Relaxed point defects in Al4Sb3As (P-43m)

Each is one defect in a periodic cell, named by the atoms that it adds and removes. Nearby atoms may have rearranged, and its site needn't be the most stable one. Unless it was free, the lattice is the bulk crystal's, which may come from another functional.

Sn in place of one Sb atom (Al48As12Sb35Sn, atomic moments summing to 0.5 μB), relaxed in r2SCAN+rVV10:
96
Lattice="6.0352 12.0705 6.0352 6.0352 6.0352 -12.0705 -6.0352 12.0705 -6.0352" pbc="T T T"
Al 1.373 19.519 -16.658
Sb 0.001 15.093 -15.088
Al 1.461 16.659 -13.522
Al 4.563 19.576 -13.524
Al 4.572 25.59 -13.518
Sb 3.029 9.082 -12.068
As 0.005 12.077 -12.07
Sb 3.023 15.094 -12.067
As 6.018 18.126 -12.07
Sb 3.011 21.149 -12.07
As 6.029 24.147 -12.07
As 0.03 18.086 -12.039
Al 4.641 10.645 -10.643
Al 1.454 13.52 -10.619
Al 7.482 13.532 -10.619
Al -1.441 16.654 -10.61
Al 4.583 16.674 -10.619
Al 1.464 19.569 -10.615
Al 7.471 19.57 -10.623
Al 4.583 22.7 -10.62
Sn 6.044 9.109 -9.064
Sb -3.019 12.074 -9.054
Sb 3.032 12.075 -9.063
Sb 3.044 6.058 -9.044
Sb 0.008 9.063 -9.049
Sb 9.029 12.067 -9.037
Sb -0.001 15.086 -9.038
Sb 6.034 15.104 -9.049
Sb 3.019 18.114 -9.036
Sb 6.032 21.139 -9.047
Sb 3.018 24.152 -9.048
Al 4.67 7.459 -7.473
Al 1.467 10.633 -7.492
Al -1.457 13.517 -7.471
Al 4.581 13.534 -7.483
Al 1.44 16.67 -7.475
Al 7.481 16.674 -7.48
Al 4.594 19.566 -7.476
Al 10.61 19.568 -7.486
Al 1.448 22.705 -7.48
Al 7.488 22.7 -7.484
Al 4.59 25.596 -7.481
Al 7.418 10.64 -7.447
Sb 3.061 9.06 -6.058
Sb 3.023 3.028 -6.033
As 0.007 6.054 -6.032
Sb -3.018 9.062 -6.039
As 0.01 12.079 -6.037
As 6.028 12.12 -5.999
Sb -3.047 15.084 -6.012
Sb 3.022 15.108 -6.03
Sb 9.048 15.095 -6.034
As -0.017 18.11 -6.032
As 6.049 18.124 -6.024
Sb 3.016 21.13 -6.03
Al 1.468 7.497 -4.598
Al -1.445 10.639 -4.599
Al 4.588 10.645 -4.579
Al 1.447 13.539 -4.588
Al 7.48 13.55 -4.565
Al -1.472 16.666 -4.578
Al 4.592 16.682 -4.583
Al 10.617 16.661 -4.591
Al 1.439 19.558 -4.593
Al 7.507 19.578 -4.583
Al 4.593 22.702 -4.589
Sb 0.001 3.03 -3.018
Sb -3.019 6.047 -3.022
Sb 3.025 6.044 -3.017
Sb 0.011 9.077 -3.035
Sb 6.037 9.063 -3.014
Sb -3.024 12.081 -3.03
Sb 3.015 12.09 -3.011
Sb -0.009 15.099 -3.017
Sb 6.036 15.118 -3
Sb 3.013 18.119 -3.014
Sb -0.015 21.118 -3.028
Al -1.444 7.508 -1.472
Al 4.59 19.567 -1.451
Al 1.441 22.681 -1.468
Al 1.446 4.601 -1.444
Al 4.582 7.501 -1.444
Al 1.436 10.649 -1.444
Al 4.586 13.537 -1.441
Al 1.441 16.669 -1.45
Al 7.493 16.683 -1.439
As 0.005 6.08 -0.03
Sb 3.01 9.071 0
As 6.037 12.083 0.001
Sb 3.013 15.101 0.005
Al 4.583 10.64 1.444
Al 7.483 13.531 1.448
Al 4.589 16.673 1.446
Al 1.444 19.563 1.441
Sb 3.011 12.082 3.013
As 6.02 12.047 5.999

One interstitial H atom (Al24As6HSb18, charge +1), loosely relaxed in r2SCAN+rVV10:
49
Lattice="-6.0352 -6.0352 6.0352 -6.0352 6.0352 6.0352 -6.0352 0 -12.0705" pbc="T T T"
Al -7.49 1.421 -7.466
Sb -8.987 -2.952 -6.096
As -6.017 0.02 -6.032
Sb -9.048 3.009 -6.025
H -11.356 -5.421 -5.331
Al -7.447 -1.413 -4.579
Al -10.622 1.444 -4.585
Al -4.583 1.468 -4.589
Al -10.267 -4.225 -4.232
Sb -6.041 -3.021 -3.016
Sb -12.129 -2.95 -2.952
Sb -15.08 0.004 -3.019
Sb -9.057 -0.002 -3.021
Sb -3.043 -0.019 -3.045
Sb -12.064 3.011 -3.014
Sb -6.036 3.017 -3.015
Al -4.606 -1.447 -1.455
Al -7.49 1.448 -1.456
Al -10.611 -1.414 -1.409
Al -13.489 1.419 -1.446
Al -10.643 4.582 -1.426
Sb -9.045 -3.017 -0.001
As -12.056 0.019 0.027
As -6.046 -0.006 -0.017
Sb -9.058 3.012 -0.006
Al -13.492 -1.453 1.429
Al -7.483 -1.442 1.44
Al -4.599 1.424 1.418
Al -7.492 4.581 1.433
Al -10.609 1.461 1.468
Sb -6.029 -3.013 3.006
Sb -9.054 -0.01 3.016
Sb -3.029 0.008 3.013
Sb -6.061 2.973 2.974
Sb -15.024 -0.05 3.082
Al -7.556 -4.541 4.512
Al -4.545 4.489 4.495
Al -10.624 -1.448 4.584
Al -4.615 -1.425 4.58
Al -13.477 1.449 4.63
Al -7.492 1.435 4.58
As -6.238 5.814 5.829
Sb -9.063 -3.018 6.043
As -6.036 0.014 6.033
Sb -9.097 2.98 6.009
As -12.059 -0.016 6.053
Al -7.488 -1.427 7.454
Al -10.634 1.429 7.491
Al -7.575 4.494 7.522

One interstitial H atom (Al24As6HSb18, charge -1), loosely relaxed in r2SCAN+rVV10:
49
Lattice="-6.0352 -6.0352 6.0352 -6.0352 6.0352 6.0352 -6.0352 0 -12.0705" pbc="T T T"
Al -7.423 1.486 -7.564
Sb -9.03 -2.957 -6.067
As -6.057 0.018 -6.04
Sb -8.998 2.973 -6.036
Al -10.399 -4.909 -4.906
Al -13.47 -1.495 -4.551
Al -7.5 -1.414 -4.569
Al -10.607 1.446 -4.6
Al -4.609 1.45 -4.59
Sb -11.912 -3.131 -3.158
Sb -15.042 0.022 -3.052
Sb -6.052 -3.005 -3.005
Sb -9.071 0.013 -2.979
Sb -3.054 0 -3.028
Sb -12.033 3.053 -3.038
Al -10.688 -1.475 -1.478
Al -13.509 1.495 -1.478
Al -4.612 -1.422 -1.423
Al -7.495 1.471 -1.424
Al -10.618 4.596 -1.407
Al -16.459 -1.14 -1.139
Sb -9.082 -2.987 0.018
H -15.575 -0.004 0.026
As -12.109 0 -0.004
As -6.057 0.028 0.037
As -0.236 0.01 0
Sb -9.051 3.025 0.054
Al -13.531 -1.463 1.476
Al -1.535 -1.467 1.484
Al -7.503 -1.434 1.475
Al -10.647 1.435 1.452
Al -4.64 1.507 1.508
Al -7.449 4.552 1.533
Sb -12.051 -3.011 3.048
Sb -6.048 -3.012 3.04
Sb -9.055 0.035 3.048
Sb -3.053 0.025 3.034
Sb -15.064 -0.021 3.083
Sb -5.9 3.152 3.168
Al -7.587 -4.539 4.574
Al -10.637 -1.408 4.622
Al -4.615 -1.406 4.608
Al -13.537 1.476 4.623
Al -7.45 1.52 4.575
Sb -9.1 3.007 6.04
Sb -9.096 -2.982 6.069
As -12.113 0.009 6.071
As -6.068 0.021 6.051
Al -10.641 1.435 7.498

One interstitial H atom (Al24As6HSb18, atomic moments summing to 0.4 μB), loosely relaxed in r2SCAN+rVV10:
49
Lattice="-6.0352 -6.0352 6.0352 -6.0352 6.0352 6.0352 -6.0352 0 -12.0705" pbc="T T T"
Al -10.62 -1.439 -7.48
Al -7.486 1.45 -7.492
Sb -8.959 -2.924 -6.052
As -6.011 0.047 -6.056
As -12.065 0.001 -6.032
Sb -9.054 3.016 -6.031
H -11.351 -5.256 -5.305
Al -13.508 -1.44 -4.588
Al -7.421 -1.388 -4.587
Al -10.619 1.447 -4.582
Al -4.591 1.483 -4.616
Al -10.348 -4.286 -4.315
Sb -3.074 -0.021 -3.078
Sb -6.044 -3.016 -3.007
Sb -15.083 -0.006 -2.998
Sb -9.049 0.001 -3.019
Sb -12.071 3.017 -3.021
Sb -12.078 -2.922 -2.925
Al -4.594 -1.458 -1.454
Al -7.486 1.45 -1.457
Al -10.631 4.601 -1.451
Al -10.609 -1.389 -1.383
Al -13.501 1.445 -1.431
Sb -9.027 -3.005 0.002
As -12.064 0.04 0.048
As -6.04 -0.015 -0.025
Sb -9.068 3.01 -0.015
Al -13.515 -1.435 1.447
Al -4.589 1.409 1.406
Al -7.499 4.561 1.441
Al -7.466 -1.447 1.457
Al -10.613 1.469 1.481
Sb -12.072 -3.013 3.016
Sb -6.03 -3.028 3.033
Sb -9.051 -0.013 3.023
Sb -3.016 -0.004 2.999
Sb -6.054 2.946 2.96
Sb -15.018 -0.002 3.089
Al -7.562 -4.611 4.504
Al -4.59 4.487 4.5
Al -10.61 -1.464 4.598
Al -13.466 1.437 4.642
Al -7.486 1.431 4.591
As -6.312 5.733 5.752
Sb -9.035 -3.034 6.041
Sb -9.118 2.948 6.024
As -12.055 -0.042 6.071
Al -10.644 1.404 7.51
Al -7.571 4.487 7.475
